Relaxed surfaces of SrCaGe (Pnma)

Miller indices refer to the conventional cell with roughly a = 8.1 Å, b = 4.9 Å, c = 9.2 Å. A slab's termination, or an adsorbate's site, needn't be the most stable one. Unless it was free, the lattice is the bulk crystal's, which may come from another functional.

A (010) slab (12 Ca, 12 Ge and 12 Sr atoms), relaxed in r2SCAN+rVV10:
36
Lattice="8.0783 0 0 0 9.0678 0 0 0 27.732" pbc="T T F"
Ca 3.134 1.141 7.342
Ca 7.173 3.393 7.342
Ge 5.995 0.788 7.876
Ge 1.956 3.746 7.876
Sr 3.893 6.183 7.923
Sr 7.932 7.419 7.923
Ge 6.247 5.44 10.031
Ge 2.208 8.162 10.031
Sr 0.25 1.619 10.119
Sr 4.289 2.914 10.119
Ca 1.194 5.199 10.237
Ca 5.233 8.402 10.237
Ca 2.861 0.703 12.608
Ca 6.9 3.831 12.608
Sr 3.876 6.141 12.649
Sr 7.915 7.461 12.649
Ge 5.922 0.953 12.708
Ge 1.883 3.581 12.708
Ge 6.196 5.487 15.024
Ge 2.156 8.115 15.024
Sr 0.163 1.607 15.083
Sr 4.202 2.927 15.083
Ca 1.178 5.236 15.124
Ca 5.217 8.365 15.124
Ca 2.845 0.666 17.495
Ca 6.884 3.868 17.495
Sr 3.789 6.153 17.613
Sr 7.829 7.448 17.613
Ge 5.87 0.906 17.701
Ge 1.831 3.628 17.701
Sr 0.146 1.649 19.809
Sr 4.185 2.885 19.809
Ge 6.123 5.322 19.856
Ge 2.084 8.28 19.856
Ca 0.905 5.675 20.39
Ca 4.944 7.927 20.39

A (010) slab (20 Ca, 20 Ge and 20 Sr atoms), relaxed in r2SCAN+rVV10 with the first 24 atoms held:
60
Lattice="8.0783 0 0 0 9.0678 0 0 0 37.5976" pbc="T T F"
Sr 0.171 1.629 15.099
Sr 4.21 2.905 15.099
Ca 1.196 5.215 15.099
Ge 6.204 5.481 15.099
Ge 2.165 8.121 15.099
Ca 5.235 8.386 15.099
Ca 2.843 0.682 17.566
Ge 5.914 0.947 17.566
Ge 1.874 3.587 17.566
Ca 6.882 3.852 17.566
Sr 3.869 6.163 17.566
Sr 7.908 7.439 17.566
Sr 0.171 1.629 20.032
Sr 4.21 2.905 20.032
Ca 1.196 5.215 20.032
Ge 6.204 5.481 20.032
Ge 2.165 8.121 20.032
Ca 5.235 8.386 20.032
Ca 2.843 0.682 22.498
Ge 5.914 0.947 22.498
Ge 1.874 3.587 22.498
Ca 6.882 3.852 22.498
Sr 3.869 6.163 22.498
Sr 7.908 7.439 22.498
Ca 3.127 1.155 7.325
Ca 7.166 3.379 7.325
Ge 5.983 0.779 7.861
Ge 1.944 3.755 7.861
Sr 3.888 6.187 7.929
Sr 7.927 7.414 7.929
Sr 0.24 1.621 10.123
Sr 4.279 2.913 10.123
Ge 6.234 5.447 10.055
Ge 2.195 8.154 10.055
Ca 1.183 5.194 10.233
Ca 5.222 8.407 10.233
Ca 2.857 0.699 12.623
Ca 6.897 3.835 12.623
Sr 3.881 6.134 12.647
Sr 7.92 7.468 12.647
Ge 5.923 0.958 12.682
Ge 1.884 3.576 12.682
Ge 6.194 5.492 24.916
Ge 2.155 8.11 24.916
Sr 0.158 1.6 24.95
Sr 4.198 2.934 24.95
Ca 1.182 5.233 24.975
Ca 5.221 8.369 24.975
Ca 2.857 0.66 27.364
Ca 6.896 3.873 27.364
Ge 5.884 0.913 27.543
Ge 1.845 3.62 27.543
Sr 3.799 6.155 27.475
Sr 7.838 7.447 27.475
Sr 0.152 1.653 29.669
Sr 4.191 2.881 29.669
Ge 6.134 5.312 29.737
Ge 2.095 8.289 29.737
Ca 0.912 5.689 30.273
Ca 4.951 7.913 30.273
